Relaxed structures: GaSb/In0.5625Al0.125Ga0.3125As0.5Sb0.5 on GaSb(001)

Each layer is strained to the substrate's lattice, and an alloy is one quasirandom cell.

Bulk In0.5625Al0.125Ga0.3125As0.5Sb0.5, strained in its (001) plane (2 Al, 8 As, 5 Ga, 9 In and 8 Sb atoms), relaxed in r2SCAN+rVV10:
32
Lattice="8.6394 0 0 0 8.6394 0 0 0 12.254" pbc="T T T"
In 4.352 4.432 0.736
In 8.56 4.329 0.858
Al 4.286 8.514 0.867
In 0.04 8.609 0.951
As 6.345 8.605 2.249
As 6.418 4.357 2.358
As 2.302 8.495 2.37
Sb 2.178 4.438 2.486
In 6.343 2.131 3.777
In 2.301 2.015 3.872
In 6.439 6.521 3.885
Ga 2.204 6.618 3.983
As 0.08 6.635 5.305
Sb 8.621 2.044 5.386
As 4.24 6.515 5.42
As 4.343 2.131 5.492
Ga 4.27 4.333 6.727
In 0.072 4.461 6.805
Ga 4.369 8.626 6.815
Ga 8.58 8.528 6.89
As 6.449 8.576 8.169
Sb 6.364 4.358 8.28
Sb 2.185 8.612 8.371
Sb 2.302 4.352 8.483
In 6.444 2.011 9.785
Ga 2.198 2.125 9.908
In 6.342 6.611 9.903
Al 2.322 6.527 10.03
Sb 0.061 2.121 11.431
Sb 0.055 6.503 11.404
Sb 4.257 2.027 11.537
As 4.267 6.631 11.532

A superlattice of the two layers (3 Al, 14 As, 30 Ga, 15 In and 34 Sb atoms), relaxed in r2SCAN:
96
Lattice="8.6394 0 0 0 8.6394 0 0 0 36.7139" pbc="T T T"
Ga 4.305 4.341 0.734
Ga 0.019 4.428 0.737
Ga 8.635 8.524 0.807
Ga 4.325 8.615 0.768
Sb 2.162 4.339 2.288
Sb 6.481 4.361 2.255
Sb 2.168 8.623 2.305
Sb 6.471 8.597 2.311
Ga 2.153 2.163 3.802
Ga 6.487 2.171 3.772
Ga 2.178 6.478 3.84
Ga 6.461 6.465 3.852
Sb 4.327 2.164 5.323
Sb 8.632 2.164 5.332
Sb 0.002 6.476 5.35
Sb 4.317 6.474 5.383
Ga 4.322 0.012 6.88
Ga 8.637 0.003 6.87
Ga 4.32 4.307 6.883
Ga 8.638 4.317 6.874
Sb 2.155 0.005 8.406
Sb 6.483 0.004 8.41
Sb 2.156 4.314 8.401
Sb 6.481 4.317 8.405
Ga 2.154 2.166 9.934
Ga 6.483 2.165 9.938
Ga 2.155 6.474 9.932
Ga 6.482 6.476 9.936
Sb 0.001 2.174 11.466
Sb 4.316 2.165 11.454
Sb -0.001 6.467 11.475
Sb 4.317 6.473 11.46
Ga 0.005 0.009 12.973
Ga 4.311 0.004 12.973
Ga 4.321 4.315 12.998
Ga 8.636 4.313 13.031
Sb 2.156 0.008 14.508
Sb 6.478 0.017 14.481
Sb 2.176 4.314 14.546
Sb 6.461 4.304 14.555
Ga 2.167 6.495 16.046
Ga 6.47 6.515 16.012
Ga 2.181 2.146 16.076
Ga 6.453 2.124 16.082
Sb 8.622 6.491 17.523
Sb 0.002 2.142 17.57
Sb 4.334 6.585 17.554
Sb 4.31 2.062 17.652
In 4.371 4.37 19.218
In 8.562 4.336 19.27
In 0.019 8.614 19.323
Al 4.314 8.591 19.29
As 6.358 8.625 20.685
As 6.447 4.35 20.814
As 2.291 8.515 20.752
Sb 2.167 4.436 20.914
In 6.362 2.133 22.236
In 2.284 2.01 22.299
In 6.436 6.531 22.313
Ga 2.205 6.633 22.386
As 0.085 6.649 23.728
Sb 8.63 2.047 23.847
As 4.234 6.525 23.84
As 4.334 2.135 23.916
Ga 4.267 4.341 25.156
In 0.078 4.478 25.239
Ga 4.365 8.632 25.244
Ga 8.584 8.526 25.334
As 6.444 8.576 26.602
Sb 6.364 4.364 26.714
Sb 2.188 8.61 26.812
Sb 2.305 4.357 26.924
In 6.439 2.01 28.221
Ga 2.198 2.124 28.348
In 6.335 6.617 28.342
Al 2.323 6.53 28.474
Sb 0.052 6.504 29.841
Sb 0.057 2.113 29.867
Sb 4.255 2.014 29.983
As 4.265 6.641 29.977
In 4.361 4.432 31.412
In 8.555 4.324 31.541
Al 4.277 8.508 31.591
In 0.048 8.605 31.65
As 6.416 4.352 33.04
As 6.355 8.595 32.958
Sb 2.185 4.43 33.147
As 2.288 8.485 33.113
In 6.344 2.131 34.468
In 2.3 2.04 34.576
In 6.457 6.502 34.587
Ga 2.19 6.562 34.697
Sb 8.616 2.127 36.094
As 0.076 6.512 36.057
As 4.251 6.499 36.106
As 4.351 2.14 36.19
